Relaxed structures: Ge/MgSe on In0.3125Ga0.6875As(110)

Each layer is strained to the substrate's lattice, and an alloy is one quasirandom cell.

A superlattice of the two layers (Ge16Mg8Se8), relaxed in r2SCAN:
32
Lattice="4.092 0 0 0 5.787 0 0 0 33.0386" pbc="T T T"
Ge 2.046 4.457 0.905
Ge 0 0.047 1.132
Ge 0 1.708 2.956
Ge 2.046 3.124 2.969
Ge 0 0.204 4.927
Ge 2.046 4.566 4.959
Ge 0 1.675 6.912
Ge 2.046 3.101 6.94
Ge 0 0.208 8.895
Ge 2.046 4.568 8.923
Ge 0 1.672 10.876
Ge 2.046 3.098 10.909
Ge 0 0.231 12.867
Ge 2.046 4.601 12.88
Ge 2.046 2.941 14.704
Ge 0 1.564 14.931
Se 2.046 4.157 16.927
Mg 0 5.707 16.95
Se 0 1.215 19.147
Mg 2.046 2.704 19.072
Se 2.046 4.103 21.212
Mg 0 5.6 21.266
Se 0 1.215 23.39
Mg 2.046 2.713 23.352
Se 2.046 4.108 25.485
Mg 0 5.606 25.523
Mg 2.046 2.706 27.608
Se 0 1.209 27.663
Se 2.046 4.108 29.727
Mg 0 5.597 29.802
Se 0 1.263 31.948
Mg 2.046 2.814 31.925
